Relaxed crystal structures

La6TaN8 (Fm-3m), relaxed in r2SCAN:
{"group": "Fm-3m", "cell": {"a": 10.275}, "sites": [["Ta", "4a", 0, 0, 0], ["La", "24d", 0, 0.25, 0.25], ["N", "8c", 0.25, 0.25, 0.25], ["N", "24e", 0.2093, 0, 0]]}

La5CeTaN8 (Immm), relaxed in r2SCAN:
{"group": "Immm", "cell": {"a": 7.098, "b": 7.274, "c": 10.273}, "sites": [["Ta", "2a", 0, 0, 0], ["Ce", "2b", 0, 0.5, 0.5], ["La", "2d", 0.5, 0, 0.5], ["La", "8k", 0.25, 0.25, 0.25], ["N", "4j", 0.5, 0, 0.2444], ["N", "4i", 0, 0, 0.2072], ["N", "8n", 0.2227, 0.2047, 0]]}

CeY5TaN8 (Immm), relaxed in r2SCAN:
{"group": "Immm", "cell": {"a": 6.812, "b": 6.785, "c": 9.746}, "sites": [["Ta", "2a", 0, 0, 0], ["Ce", "2b", 0, 0.5, 0.5], ["Y", "2d", 0.5, 0, 0.5], ["Y", "8k", 0.25, 0.25, 0.25], ["N", "4j", 0.5, 0, 0.2511], ["N", "4i", 0, 0, 0.219], ["N", "8n", 0.2249, 0.2188, 0]]}

Ce6TaN8 (Fm-3m), relaxed in r2SCAN:
{"group": "Fm-3m", "cell": {"a": 9.925}, "sites": [["Ta", "4a", 0, 0, 0], ["Ce", "24d", 0, 0.25, 0.25], ["N", "8c", 0.25, 0.25, 0.25], ["N", "24e", 0.2157, 0, 0]]}

K3Ta4N8 (P-4), relaxed in r2SCAN:
{"group": "P-4", "cell": {"a": 5.854, "c": 8.768}, "sites": [["Ta", "1a", 0, 0, 0], ["Ta", "1d", 0.5, 0.5, 0.5], ["Ta", "2g", 0, 0.5, 0.2495], ["K", "1b", 0, 0, 0.5], ["K", "2g", 0, 0.5, 0.7863], ["N", "4h", 0.1006, 0.2466, 0.1278], ["N", "4h", 0.606, 0.7527, 0.6224]]}

K3W2Si2N8 (P-4), relaxed in r2SCAN:
{"group": "P-4", "cell": {"a": 5.646, "c": 8.214}, "sites": [["Si", "1a", 0, 0, 0], ["Si", "1d", 0.5, 0.5, 0.5], ["W", "2g", 0, 0.5, 0.2489], ["K", "1b", 0, 0, 0.5], ["K", "2g", 0, 0.5, 0.795], ["N", "4h", 0.0553, 0.2375, 0.1226], ["N", "4h", 0.5591, 0.7421, 0.6186]]}

Rb3W2Si2N8 (P-4m2), relaxed in r2SCAN:
{"group": "P-4m2", "cell": {"a": 5.777, "c": 8.243}, "sites": [["Rb", "1a", 0, 0, 0], ["Rb", "2g", 0, 0.5, 0.2851], ["W", "2g", 0, 0.5, 0.7488], ["Si", "1b", 0.5, 0.5, 0], ["Si", "1d", 0, 0, 0.5], ["N", "4j", 0.2378, 0, 0.3773], ["N", "4k", 0.2569, 0.5, 0.8819]]}

Rb2WSiN4 (F-43m), relaxed in r2SCAN:
{"group": "F-43m", "cell": {"a": 8.217}, "sites": [["Si", "4a", 0, 0, 0], ["W", "4c", 0.25, 0.25, 0.25], ["Rb", "4b", 0.5, 0.5, 0.5], ["Rb", "4d", 0.75, 0.75, 0.75], ["N", "16e", 0.1205, 0.1205, 0.1205]]}

Cs3W2Si2N8 (P-4m2), relaxed in r2SCAN:
{"group": "P-4m2", "cell": {"a": 5.814, "c": 8.287}, "sites": [["Cs", "1a", 0, 0, 0], ["Cs", "2g", 0, 0.5, 0.2776], ["W", "2g", 0, 0.5, 0.7481], ["Si", "1b", 0.5, 0.5, 0], ["Si", "1d", 0, 0, 0.5], ["N", "4j", 0.239, 0, 0.378], ["N", "4k", 0.2574, 0.5, 0.8808]]}

Cs2WSiN4 (F-43m), relaxed in r2SCAN:
{"group": "F-43m", "cell": {"a": 8.289}, "sites": [["Si", "4a", 0, 0, 0], ["W", "4c", 0.25, 0.25, 0.25], ["Cs", "4b", 0.5, 0.5, 0.5], ["Cs", "4d", 0.75, 0.75, 0.75], ["N", "16e", 0.1207, 0.1207, 0.1207]]}

Cs3W2Si2N8 (I-42d), relaxed in r2SCAN:
{"group": "I-42d", "cell": {"a": 8.254, "c": 16.433}, "sites": [["Cs", "4a", 0, 0, 0], ["Cs", "8d", 0.7223, 0.25, 0.125], ["W", "8d", 0.2543, 0.25, 0.125], ["Si", "8c", 0, 0, 0.2476], ["N", "16e", 0.3792, 0.1204, 0.0581], ["N", "16e", 0.1207, 0.3797, 0.0622]]}

Cs3W2Si2N8 (Pmm2), relaxed in r2SCAN:
{"group": "Pmm2", "cell": {"a": 11.335, "b": 5.887, "c": 8.654}, "sites": [["Cs", "1a", 0, 0, 0.0101], ["Cs", "1c", 0.5, 0, 0], ["Cs", "1b", 0, 0.5, 0.2762], ["Cs", "1d", 0.5, 0.5, 0.315], ["Cs", "2e", 0.2475, 0, 0.724], ["W", "1b", 0, 0.5, 0.7078], ["W", "1d", 0.5, 0.5, 0.7558], ["W", "2e", 0.2574, 0, 0.2608], ["Si", "2f", 0.275, 0.5, 0.0364], ["Si", "1a", 0, 0, 0.4857], ["Si", "1c", 0.5, 0, 0.5189], ["N", "2f", 0.0602, 0.5, 0.9242], ["N", "2f", 0.3636, 0.5, 0.8802], ["N", "2g", 0, 0.2326, 0.6041], ["N", "2h", 0.5, 0.2409, 0.636], ["N", "2e", 0.1204, 0, 0.3681], ["N", "2e", 0.3798, 0, 0.3972], ["N", "4i", 0.2625, 0.2562, 0.1317]]}

Cs3W2Si2N8 (Pmm2), relaxed in r2SCAN:
{"group": "Pmm2", "cell": {"a": 5.779, "b": 5.845, "c": 8.332}, "sites": [["Si", "1a", 0, 0, 0], ["Si", "1b", 0, 0.5, 0.2158], ["W", "1d", 0.5, 0.5, 0.4668], ["W", "1c", 0.5, 0, 0.7459], ["Cs", "1d", 0.5, 0.5, 0.9934], ["Cs", "1c", 0.5, 0, 0.2475], ["Cs", "1b", 0, 0.5, 0.7166], ["N", "2g", 0, 0.253, 0.1041], ["N", "2f", 0.2433, 0.5, 0.34], ["N", "2h", 0.5, 0.2523, 0.609], ["N", "2e", 0.2423, 0, 0.8733]]}
